Relaxed point defects in InSiTe3 (P-31m)

Each is one defect in a periodic cell, named by the atoms that it adds and removes. Nearby atoms may have rearranged, and its site needn't be the most stable one. Unless it was free, the lattice is the bulk crystal's, which may come from another functional.

One interstitial S atom (In10SSi10Te30, charge -2), relaxed in r2SCAN+rVV10:
51
Lattice="-3.5382 -6.1283 7.2124 -10.6146 6.1283 0 -10.6146 -6.1283 -7.2124" pbc="T T T"
Si -10.58 -6.108 -5.761
Te -12.082 -3.973 -5.592
Te -18.566 -0.164 -5.64
Te -15.339 -2.107 -5.48
S -10.121 -5.407 -3.668
Te -16.444 -8.137 -2.06
Te -20.019 -6.058 -2.093
Te -13.026 -10.252 -1.885
Te -13.081 -6.154 -1.888
Te -16.469 -3.994 -1.937
Te -19.985 -2.138 -1.893
Te -12.925 -2.089 -1.817
Te -5.866 -2.129 -1.804
Te -16.572 0.024 -1.803
Te -9.525 -0.013 -1.801
Te -12.977 2.039 -1.845
Si -10.556 -6.03 -1.513
Te -9.251 -3.759 -1.444
Si -17.661 -6.095 -1.259
Si -7.121 -0.079 -1.099
Si -14.163 -0.026 -1.092
In -21.206 -4.086 -0.097
In -14.165 -8.166 -0.031
In -14.167 -4.114 -0.003
In -17.695 -2.063 0.031
In -3.524 -2.006 0.024
In -10.547 2.08 0.025
In -7.023 -4.116 0.314
In -10.674 -2.046 0.325
Si -10.644 -6.192 0.889
Si -17.698 -6.153 1.051
Si -14.157 -0.028 1.22
Si -7.071 0.014 1.211
Te -11.819 -8.255 1.816
Te -4.655 0.059 1.841
Te -8.327 -6.256 1.944
Te -15.332 -6.114 1.886
Te -11.876 -4.222 1.944
Te -18.866 -4.093 1.872
Te -15.342 -2.111 1.938
Te -8.194 2.15 1.86
Te -11.823 3.983 1.903
Te -4.685 -4.063 2.023
Te -11.77 0.025 2.006
Te -8.216 -2.013 2.131
Te -9.466 -4.17 5.183
Te -5.881 -6.252 5.273
Te -13.037 -2.088 5.264
Si -14.16 -0.041 6.274
In -7.088 -4.083 6.92
In -10.553 -2.049 6.898

One interstitial S atom (In10SSi10Te30), loosely relaxed in r2SCAN+rVV10:
51
Lattice="-3.5382 -6.1283 7.2124 -10.6146 6.1283 0 -10.6146 -6.1283 -7.2124" pbc="T T T"
Si -10.984 -6.06 -5.917
Te -15.351 -2.036 -5.481
Te -12.232 -3.935 -5.407
Te -18.011 -0.369 -5.337
S -9.473 -5.344 -4.664
Te -16.425 -8.169 -1.998
Te -20.011 -6.054 -2.031
Te -16.452 -4.01 -1.981
Te -13.014 -6.146 -1.854
Te -5.932 -2.141 -1.877
Te -20.033 -2.036 -1.899
Te -12.962 -2.053 -1.832
Te -9.577 -0.039 -1.814
Te -16.557 0.052 -1.835
Te -12.981 2.077 -1.839
Te -12.913 -10.228 -1.724
Te -9.505 -3.959 -1.658
Si -17.629 -6.099 -1.248
Si -7.161 -0.08 -1.152
Si -10.634 -6.128 -1.067
Si -14.158 0.014 -1.077
In -17.637 -2.026 -0.058
In -14.155 -4.084 -0.003
In -3.612 -2.061 0.04
In -14.16 -8.201 0.069
In -21.029 -4.126 0.072
In -7.116 -4.103 0.128
In -10.629 2.033 0.084
In -10.69 -2.061 0.225
Si -17.63 -6.099 1.063
Si -10.65 -6.208 1.238
Si -14.161 0.023 1.232
Si -7.115 -0.022 1.159
Te -4.71 0.045 1.823
Te -8.21 2.121 1.826
Te -8.235 -6.209 1.944
Te -15.273 -6.115 1.897
Te -18.674 -3.971 1.89
Te -15.328 -2.069 1.923
Te -11.801 -8.334 1.954
Te -11.897 -4.153 2.023
Te -4.773 -4.049 1.984
Te -8.267 -2.078 2.013
Te -11.775 0.022 2.019
Te -11.912 3.987 1.982
Te -9.497 -4.177 5.133
Te -5.927 -6.188 5.303
Te -13.111 -2.078 5.308
Si -14.192 0.014 6.209
In -10.657 -2.132 6.819
In -7.17 -4.07 6.951

One interstitial S atom (In10SSi10Te30, charge +2), loosely relaxed in r2SCAN+rVV10:
51
Lattice="-3.5382 -6.1283 7.2124 -10.6146 6.1283 0 -10.6146 -6.1283 -7.2124" pbc="T T T"
Si -10.64 -6.049 -6.107
Te -11.877 -3.99 -5.393
S -19.381 0.654 -5.358
Te -17.53 -1.323 -5.267
Te -14.886 -2.453 -5.181
Te -20.04 -5.906 -2.096
Te -13.011 -10.115 -1.98
Te -16.449 -8.146 -1.985
Te -13.014 -6.081 -1.875
Te -5.928 -2.067 -1.883
Te -20.012 -1.966 -1.876
Te -13.016 2.068 -1.901
Te -9.42 -3.965 -1.821
Te -12.945 -2.06 -1.842
Te -16.578 0.054 -1.791
Te -9.507 0.07 -1.83
Te -16.556 -4.01 -1.743
Si -17.714 -6.162 -1.134
Si -10.624 -6.038 -1.097
Si -14.161 -0.001 -1.094
Si -7.107 0.016 -1.117
In -21.365 -3.926 -0.124
In -14.174 -8.087 0.028
In -14.119 -4.052 0.036
In -3.554 -2.085 -0.021
In -17.683 -1.873 0.002
In -10.665 2.067 0.047
In -7.113 -4.006 0.115
In -10.632 -2.01 0.066
Si -17.689 -6.305 1.187
Si -10.642 -6.1 1.214
Si -14.198 0.015 1.215
Si -6.977 0.063 1.193
Te -11.83 -8.183 1.938
Te -15.311 -6.043 1.938
Te -4.732 -4.009 1.946
Te -15.391 -2.095 1.932
Te -11.781 0.021 1.946
Te -4.574 -0.029 1.863
Te -11.742 4.105 1.915
Te -8.241 -6.167 1.975
Te -19.427 -4.672 2.012
Te -11.813 -4.018 1.979
Te -8.262 -1.969 1.974
Te -8.29 2.068 2.057
Te -5.926 -6.193 5.22
Te -9.36 -4.124 5.177
Te -13.131 -2.104 5.193
Si -14.163 0.057 6.007
In -10.623 -1.937 6.383
In -6.996 -4.171 6.997

One interstitial S atom (In10SSi10Te30, charge +1, atomic moments summing to 0.6 μB), loosely relaxed in r2SCAN+rVV10:
51
Lattice="-3.5382 -6.1283 7.2124 -10.6146 6.1283 0 -10.6146 -6.1283 -7.2124" pbc="T T T"
Si -10.619 -6.013 -6.134
Te -11.898 -3.987 -5.412
S -19.343 0.709 -5.395
Te -14.929 -2.305 -5.157
Te -17.61 -1.271 -5.196
Te -13 -10.103 -1.987
Te -16.494 -8.168 -1.971
Te -20.076 -5.953 -2.021
Te -13.019 -6.078 -1.895
Te -9.439 -3.973 -1.861
Te -5.888 -2.089 -1.883
Te -20.024 -1.977 -1.895
Te -9.503 0.033 -1.861
Te -13.016 2.064 -1.878
Te -16.562 -4.03 -1.818
Te -12.93 -2.049 -1.836
Te -16.598 -0.051 -1.771
Si -17.715 -6.153 -1.126
Si -10.626 -6.047 -1.124
Si -14.181 -0.007 -1.092
Si -7.114 -0.036 -1.117
In -21.324 -3.953 -0.08
In -14.175 -8.096 -0.008
In -7.095 -4.087 0.037
In -14.146 -4.044 0.002
In -3.525 -2.066 0.03
In -10.635 2.042 0.03
In -17.766 -2.09 0.13
In -10.619 -2.022 0.071
Si -17.685 -6.173 1.198
Si -10.631 -6.076 1.186
Si -14.188 0.001 1.216
Si -7.034 -0.03 1.194
Te -11.828 -8.15 1.912
Te -8.237 -6.137 1.95
Te -15.278 -6.044 1.898
Te -19.077 -4.193 1.936
Te -4.733 -4.025 1.938
Te -8.248 -2.098 1.937
Te -11.774 0.028 1.94
Te -4.621 0 1.879
Te -11.683 4.125 1.905
Te -11.829 -4.016 1.954
Te -15.363 -2.102 1.95
Te -8.372 1.901 2.042
Te -5.95 -6.177 5.246
Te -9.4 -4.132 5.231
Te -13.123 -2.089 5.184
Si -14.17 0.072 5.982
In -10.67 -1.982 6.534
In -7.043 -4.141 7.048
